Relaxed structures from a DFT study of AlH2(iPr-amd) adsorbed on Al-terminated θ-CuAl2(001)

They can include metastable forms and reference structures, such as a clean host or a free molecule. Learned potentials proposed many of the starting structures, and made any amorphous part.

A slab (Al81C8Cu30H19N2), relaxed in rev-vdW-DF2 with the first 60 atoms held:
140
Lattice="13.5152 0 0 0 13.5152 0 0 0 25" pbc="T T F"
Al 2.275 0.068 6
Al 5.474 0.428 6
Al 13.447 2.275 6
Al 3.131 2.635 6
Al 7.681 2.771 6
Al 10.88 3.131 6
Al 5.338 4.978 6
Al 8.537 5.338 6
Al 13.087 5.474 6
Al 2.771 5.834 6
Al 10.744 7.681 6
Al 0.428 8.041 6
Al 4.978 8.177 6
Al 8.177 8.537 6
Al 2.635 10.384 6
Al 5.834 10.744 6
Al 10.384 10.88 6
Al 0.068 11.24 6
Al 8.041 13.087 6
Al 11.24 13.447 6
Cu 0 0 7.218
Cu 9.461 1.352 7.218
Cu 5.406 2.703 7.218
Cu 1.352 4.055 7.218
Cu 10.812 5.406 7.218
Cu 6.758 6.758 7.218
Cu 2.703 8.109 7.218
Cu 12.164 9.461 7.218
Cu 8.109 10.812 7.218
Cu 4.055 12.164 7.218
Al 3.987 0.924 8.435
Al 7.186 1.284 8.435
Al 11.736 1.419 8.435
Al 1.419 1.779 8.435
Al 9.393 3.627 8.435
Al 12.591 3.987 8.435
Al 3.627 4.122 8.435
Al 6.826 4.482 8.435
Al 1.284 6.33 8.435
Al 4.482 6.69 8.435
Al 9.033 6.826 8.435
Al 12.232 7.186 8.435
Al 6.69 9.033 8.435
Al 9.889 9.393 8.435
Al 0.924 9.529 8.435
Al 4.122 9.889 8.435
Al 12.096 11.736 8.435
Al 1.779 12.096 8.435
Al 6.33 12.232 8.435
Al 9.529 12.591 8.435
Cu 0 0 9.653
Cu 9.461 1.352 9.653
Cu 5.406 2.703 9.653
Cu 1.352 4.055 9.653
Cu 10.812 5.406 9.653
Cu 6.758 6.758 9.653
Cu 2.703 8.109 9.653
Cu 12.164 9.461 9.653
Cu 8.109 10.812 9.653
Cu 4.055 12.164 9.653
Al 2.28 0.076 10.816
Al 5.511 0.419 10.806
Al 13.437 2.287 10.812
Al 3.11 2.625 10.808
Al 7.677 2.769 10.804
Al 10.892 3.096 10.802
Al 5.305 4.98 10.801
Al 8.503 5.306 10.797
Al 13.081 5.542 10.82
Al 2.763 5.831 10.838
Al 10.709 7.703 10.766
Al 0.431 8.076 10.841
Al 4.994 8.198 10.807
Al 8.187 8.532 10.781
Al 2.611 10.405 10.773
Al 5.843 10.733 10.808
Al 8.055 13.075 10.836
Al 11.234 13.402 10.779
Al 10.413 10.862 10.854
Al 0.073 11.221 10.862
Cu 0.03 0 12.127
Cu 9.46 1.31 12.116
Cu 5.397 2.699 12.112
Cu 10.733 5.324 12.085
Cu 6.742 6.755 12.114
Cu 2.747 8.086 12.091
Cu 8.138 10.805 12.141
Cu 4.087 12.188 12.104
Cu 1.308 4.146 12.169
Cu 12.207 9.408 12.177
Al 12.522 3.873 13.034
Al 1.039 6.525 13.019
Al 9.003 6.961 12.985
Al 4.182 9.903 13.043
Al 9.711 12.538 13.043
Al 3.923 0.952 13.069
Al 7.167 1.244 13.091
Al 11.728 1.377 13.11
Al 1.452 1.822 13.091
Al 9.29 3.569 13.073
Al 3.624 4.137 13.098
Al 6.835 4.471 13.091
Al 4.472 6.615 13.079
Al 6.663 9.041 13.098
Al 1.81 12.026 13.054
Al 6.357 12.268 13.094
Al 11.773 7.092 13.248
Al 1.151 9.51 13.208
Al 9.876 9.458 13.241
Al 12.225 11.775 13.251
Al 12.262 9.395 14.674
C 0.269 7.39 14.923
H 10.562 9.724 14.893
H 12.517 11.103 14.92
N 0.636 8.846 14.985
N 12.255 7.425 15.091
H 10.487 5.212 15.478
H 3.298 8.857 15.522
H 2.086 6.461 15.626
H 0.662 5.421 15.727
H 12.17 4.756 15.83
H 1.387 10.542 15.838
C 1.012 6.454 15.868
H 9.642 7.603 16.007
C 11.317 5.351 16.19
C 1.305 9.487 16.166
C 11.659 6.834 16.335
C 2.734 9.014 16.455
C 10.418 7.602 16.789
H 0.915 6.7 16.938
H 2.765 8.083 17.035
H 10.646 8.648 17.043
H 3.261 9.786 17.037
H 12.411 6.938 17.133
H 11.005 4.937 17.161
H 12.962 9.913 17.249
C 0.448 9.485 17.435
H 9.999 7.12 17.685
H 0.319 8.478 17.855
H 0.925 10.108 18.207

A slab (Al81C8Cu30H19N2), relaxed in rev-vdW-DF2 with the first 60 atoms held:
140
Lattice="13.5152 0 0 0 13.5152 0 0 0 25" pbc="T T F"
Al 2.275 0.068 6
Al 5.474 0.428 6
Al 13.447 2.275 6
Al 3.131 2.635 6
Al 7.681 2.771 6
Al 10.88 3.131 6
Al 5.338 4.978 6
Al 8.537 5.338 6
Al 13.087 5.474 6
Al 2.771 5.834 6
Al 10.744 7.681 6
Al 0.428 8.041 6
Al 4.978 8.177 6
Al 8.177 8.537 6
Al 2.635 10.384 6
Al 5.834 10.744 6
Al 10.384 10.88 6
Al 0.068 11.24 6
Al 8.041 13.087 6
Al 11.24 13.447 6
Cu 0 0 7.218
Cu 9.461 1.352 7.218
Cu 5.406 2.703 7.218
Cu 1.352 4.055 7.218
Cu 10.812 5.406 7.218
Cu 6.758 6.758 7.218
Cu 2.703 8.109 7.218
Cu 12.164 9.461 7.218
Cu 8.109 10.812 7.218
Cu 4.055 12.164 7.218
Al 3.987 0.924 8.435
Al 7.186 1.284 8.435
Al 11.736 1.419 8.435
Al 1.419 1.779 8.435
Al 9.393 3.627 8.435
Al 12.591 3.987 8.435
Al 3.627 4.122 8.435
Al 6.826 4.482 8.435
Al 1.284 6.33 8.435
Al 4.482 6.69 8.435
Al 9.033 6.826 8.435
Al 12.232 7.186 8.435
Al 6.69 9.033 8.435
Al 9.889 9.393 8.435
Al 0.924 9.529 8.435
Al 4.122 9.889 8.435
Al 12.096 11.736 8.435
Al 1.779 12.096 8.435
Al 6.33 12.232 8.435
Al 9.529 12.591 8.435
Cu 0 0 9.653
Cu 9.461 1.352 9.653
Cu 5.406 2.703 9.653
Cu 1.352 4.055 9.653
Cu 10.812 5.406 9.653
Cu 6.758 6.758 9.653
Cu 2.703 8.109 9.653
Cu 12.164 9.461 9.653
Cu 8.109 10.812 9.653
Cu 4.055 12.164 9.653
Al 13.459 2.261 10.836
Al 3.122 2.585 10.778
Al 7.683 2.778 10.814
Al 10.914 3.12 10.807
Al 5.326 4.994 10.817
Al 8.513 5.325 10.808
Al 13.08 5.463 10.806
Al 2.781 5.798 10.805
Al 10.71 7.68 10.802
Al 0.389 7.995 10.791
Al 4.971 8.24 10.832
Al 8.169 8.535 10.833
Al 2.602 10.414 10.756
Al 10.404 10.896 10.8
Al 0.078 11.24 10.764
Al 8.007 13.108 10.772
Al 11.256 13.433 10.799
Al 2.307 0.044 10.857
Al 5.474 0.408 10.857
Al 5.841 10.781 10.851
Cu 9.489 1.365 12.107
Cu 5.426 2.703 12.128
Cu 1.347 4.006 12.118
Cu 10.796 5.398 12.114
Cu 2.61 8.022 12.082
Cu 12.151 9.446 12.109
Cu 8.152 10.804 12.093
Cu 0.033 13.507 12.138
Cu 6.709 6.845 12.171
Cu 4.113 12.106 12.194
Al 0.908 9.696 12.93
Al 7.201 1.205 13.033
Al 1.602 1.72 13.042
Al 6.483 9.224 13.024
Al 9.637 12.584 12.999
Al 11.763 1.45 13.091
Al 9.327 3.645 13.071
Al 12.567 3.945 13.094
Al 3.615 4.084 13.105
Al 6.859 4.519 13.09
Al 1.185 6.261 13.081
Al 4.403 6.588 13.064
Al 9.025 6.847 13.093
Al 12.245 7.163 13.088
Al 9.882 9.323 13.073
Al 12.109 11.725 13.106
Al 3.707 9.778 13.202
Al 4.113 0.945 13.253
Al 1.776 12.166 13.257
Al 6.567 12.211 13.267
Al 4.168 12.071 14.703
H 4.362 0.279 14.899
C 5.689 10.057 14.92
N 4.165 10.079 15.043
H 2.463 12.341 14.955
N 6.058 11.525 15.069
H 1.948 8.423 15.31
H 8.707 12.689 15.499
H 6.056 8.054 15.633
H 7.471 9.107 15.707
H 8.675 10.915 15.661
C 6.382 9.081 15.864
H 1.485 10.057 15.877
H 6.614 0.566 16.015
C 2.087 9.166 16.111
C 8.346 11.854 16.126
C 3.559 9.52 16.294
C 6.828 11.928 16.298
H 4.088 8.579 16.523
C 6.429 13.318 16.788
H 6.195 9.251 16.939
H 1.698 8.729 17.043
H 6.557 11.217 17.094
H 8.842 11.947 17.105
H 5.366 13.369 17.067
H 3.139 11.399 17.31
C 3.71 10.471 17.486
H 7.027 0.063 17.674
H 4.754 10.741 17.687
H 3.305 10.005 18.398

A slab (Al81C8Cu30H19N2), relaxed in rev-vdW-DF2 with the first 60 atoms held:
140
Lattice="13.5152 0 0 0 13.5152 0 0 0 25" pbc="T T F"
Al 2.275 0.068 6
Al 5.474 0.428 6
Al 13.447 2.275 6
Al 3.131 2.635 6
Al 7.681 2.771 6
Al 10.88 3.131 6
Al 5.338 4.978 6
Al 8.537 5.338 6
Al 13.087 5.474 6
Al 2.771 5.834 6
Al 10.744 7.681 6
Al 0.428 8.041 6
Al 4.978 8.177 6
Al 8.177 8.537 6
Al 2.635 10.384 6
Al 5.834 10.744 6
Al 10.384 10.88 6
Al 0.068 11.24 6
Al 8.041 13.087 6
Al 11.24 13.447 6
Cu 0 0 7.218
Cu 9.461 1.352 7.218
Cu 5.406 2.703 7.218
Cu 1.352 4.055 7.218
Cu 10.812 5.406 7.218
Cu 6.758 6.758 7.218
Cu 2.703 8.109 7.218
Cu 12.164 9.461 7.218
Cu 8.109 10.812 7.218
Cu 4.055 12.164 7.218
Al 3.987 0.924 8.435
Al 7.186 1.284 8.435
Al 11.736 1.419 8.435
Al 1.419 1.779 8.435
Al 9.393 3.627 8.435
Al 12.591 3.987 8.435
Al 3.627 4.122 8.435
Al 6.826 4.482 8.435
Al 1.284 6.33 8.435
Al 4.482 6.69 8.435
Al 9.033 6.826 8.435
Al 12.232 7.186 8.435
Al 6.69 9.033 8.435
Al 9.889 9.393 8.435
Al 0.924 9.529 8.435
Al 4.122 9.889 8.435
Al 12.096 11.736 8.435
Al 1.779 12.096 8.435
Al 6.33 12.232 8.435
Al 9.529 12.591 8.435
Cu 0 0 9.653
Cu 9.461 1.352 9.653
Cu 5.406 2.703 9.653
Cu 1.352 4.055 9.653
Cu 10.812 5.406 9.653
Cu 6.758 6.758 9.653
Cu 2.703 8.109 9.653
Cu 12.164 9.461 9.653
Cu 8.109 10.812 9.653
Cu 4.055 12.164 9.653
Al 5.49 0.423 10.8
Al 13.406 2.278 10.797
Al 3.127 2.589 10.773
Al 7.698 2.79 10.81
Al 10.894 3.125 10.787
Al 5.333 4.991 10.812
Al 8.538 5.326 10.822
Al 13.086 5.487 10.82
Al 2.79 5.832 10.795
Al 10.73 7.691 10.809
Al 0.43 8.027 10.813
Al 4.988 8.193 10.807
Al 8.197 8.532 10.812
Al 2.595 10.389 10.778
Al 5.825 10.722 10.808
Al 10.407 10.922 10.757
Al 8.023 13.09 10.811
Al 2.261 0.047 10.856
Al 0.072 11.253 10.856
Al 11.267 13.467 10.869
Cu 9.45 1.327 12.134
Cu 5.407 2.721 12.113
Cu 1.339 4.071 12.1
Cu 10.812 5.411 12.115
Cu 6.771 6.759 12.131
Cu 2.71 8.102 12.107
Cu 12.183 9.435 12.109
Cu 8.103 10.801 12.11
Cu 4.067 12.162 12.118
Cu 13.487 0.013 12.231
Al 1.539 1.828 12.994
Al 12.544 3.852 13.021
Al 3.634 4.196 13.028
Al 0.97 9.583 13.049
Al 9.674 12.492 12.964
Al 3.99 0.936 13.078
Al 7.143 1.236 13.066
Al 9.394 3.625 13.09
Al 6.904 4.461 13.079
Al 1.254 6.344 13.084
Al 4.482 6.673 13.092
Al 9.072 6.917 13.074
Al 12.277 7.155 13.091
Al 6.629 9.051 13.081
Al 9.911 9.415 13.093
Al 4.133 9.878 13.085
Al 6.351 12.26 13.087
Al 12.136 11.59 13.235
Al 1.891 12.03 13.201
Al 11.569 1.429 13.36
Al 0.072 13.411 14.736
H 12.79 11.87 14.913
H 1.605 12.6 14.871
N 11.827 0.877 15.315
H 10.422 12.89 15.388
H 9.2 1.612 15.456
H 2.643 2.923 15.465
H 1.259 3.918 15.961
C 10.728 0.182 16.08
N 0.356 1.322 16.109
C 12.625 1.727 16.099
C 2.013 3.204 16.323
H 11.219 3.32 16.304
H 2.982 0.598 16.353
C 9.497 1.047 16.353
H 8.653 0.396 16.629
C 12.086 2.911 16.837
H 12.843 3.698 16.942
C 1.394 1.953 16.951
H 2.649 3.712 17.062
H 9.654 1.754 17.179
H 12.108 12.382 17.152
C 2.463 0.911 17.272
C 11.247 13.035 17.356
H 2.026 0.02 17.744
H 10.451 12.414 17.793
H 0.896 2.244 17.893
H 11.761 2.619 17.851
H 3.207 1.341 17.958
H 11.541 0.261 18.118

A slab (Al81C8Cu30H19N2), relaxed in rev-vdW-DF2 with the first 60 atoms held:
140
Lattice="13.5152 0 0 0 13.5152 0 0 0 25" pbc="T T F"
Al 2.275 0.068 6
Al 5.474 0.428 6
Al 13.447 2.275 6
Al 3.131 2.635 6
Al 7.681 2.771 6
Al 10.88 3.131 6
Al 5.338 4.978 6
Al 8.537 5.338 6
Al 13.087 5.474 6
Al 2.771 5.834 6
Al 10.744 7.681 6
Al 0.428 8.041 6
Al 4.978 8.177 6
Al 8.177 8.537 6
Al 2.635 10.384 6
Al 5.834 10.744 6
Al 10.384 10.88 6
Al 0.068 11.24 6
Al 8.041 13.087 6
Al 11.24 13.447 6
Cu 0 0 7.218
Cu 9.461 1.352 7.218
Cu 5.406 2.703 7.218
Cu 1.352 4.055 7.218
Cu 10.812 5.406 7.218
Cu 6.758 6.758 7.218
Cu 2.703 8.109 7.218
Cu 12.164 9.461 7.218
Cu 8.109 10.812 7.218
Cu 4.055 12.164 7.218
Al 3.987 0.924 8.435
Al 7.186 1.284 8.435
Al 11.736 1.419 8.435
Al 1.419 1.779 8.435
Al 9.393 3.627 8.435
Al 12.591 3.987 8.435
Al 3.627 4.122 8.435
Al 6.826 4.482 8.435
Al 1.284 6.33 8.435
Al 4.482 6.69 8.435
Al 9.033 6.826 8.435
Al 12.232 7.186 8.435
Al 6.69 9.033 8.435
Al 9.889 9.393 8.435
Al 0.924 9.529 8.435
Al 4.122 9.889 8.435
Al 12.096 11.736 8.435
Al 1.779 12.096 8.435
Al 6.33 12.232 8.435
Al 9.529 12.591 8.435
Cu 0 0 9.653
Cu 9.461 1.352 9.653
Cu 5.406 2.703 9.653
Cu 1.352 4.055 9.653
Cu 10.812 5.406 9.653
Cu 6.758 6.758 9.653
Cu 2.703 8.109 9.653
Cu 12.164 9.461 9.653
Cu 8.109 10.812 9.653
Cu 4.055 12.164 9.653
Al 2.286 0.08 10.806
Al 5.519 0.406 10.781
Al 13.411 2.292 10.818
Al 3.124 2.613 10.804
Al 7.684 2.757 10.836
Al 10.874 3.136 10.82
Al 5.325 4.965 10.807
Al 8.534 5.315 10.835
Al 13.075 5.489 10.812
Al 2.786 5.813 10.802
Al 10.684 7.725 10.807
Al 0.437 8.012 10.796
Al 4.994 8.212 10.768
Al 8.139 8.555 10.848
Al 2.642 10.387 10.799
Al 5.861 10.737 10.842
Al 10.39 10.923 10.767
Al 0.114 11.254 10.799
Al 11.233 13.44 10.782
Al 8.043 13.056 10.86
Cu 0.004 0.031 12.119
Cu 9.439 1.329 12.142
Cu 5.405 2.678 12.122
Cu 1.33 4.051 12.123
Cu 6.764 6.703 12.097
Cu 2.717 8.085 12.098
Cu 12.268 9.482 12.077
Cu 4.061 12.152 12.116
Cu 10.757 5.481 12.164
Cu 8.125 10.738 12.197
Al 4.47 6.604 13.029
Al 9.03 7.131 13.018
Al 12.324 7.19 13.026
Al 4.215 9.844 12.983
Al 12.001 11.842 12.98
Al 3.977 0.904 13.084
Al 7.107 1.116 13.052
Al 11.723 1.464 13.096
Al 1.496 1.766 13.069
Al 9.368 3.634 13.111
Al 12.535 3.962 13.082
Al 3.625 4.128 13.09
Al 6.876 4.428 13.088
Al 1.275 6.33 13.1
Al 1.022 9.586 13.06
Al 1.769 12.088 13.098
Al 10.231 9.701 13.239
Al 6.579 8.812 13.263
Al 6.233 12.145 13.258
Al 9.482 12.648 13.255
Al 8.104 10.681 14.708
C 8.817 8.262 14.928
H 6.59 11.524 14.932
H 8.87 12.235 14.914
N 7.415 8.831 15.053
N 9.703 9.505 15.087
H 12.556 9.616 15.386
H 4.718 8.086 15.461
H 8.457 6.255 15.644
H 10.156 6.739 15.682
H 11.938 7.986 15.743
C 9.132 7.1 15.863
H 4.922 9.784 15.971
H 11.126 11.707 15.996
C 11.973 9.024 16.109
C 5.173 8.741 16.22
C 6.68 8.534 16.331
C 10.578 9.618 16.303
H 6.837 7.465 16.558
C 10.694 11.064 16.78
H 9.04 7.319 16.941
H 10.089 9.049 17.108
H 12.517 9.023 17.066
H 9.719 11.486 17.065
H 4.708 8.5 17.188
H 7.005 10.442 17.328
C 7.204 9.369 17.505
H 8.28 9.242 17.674
H 11.355 11.108 17.659
H 6.684 9.09 18.434
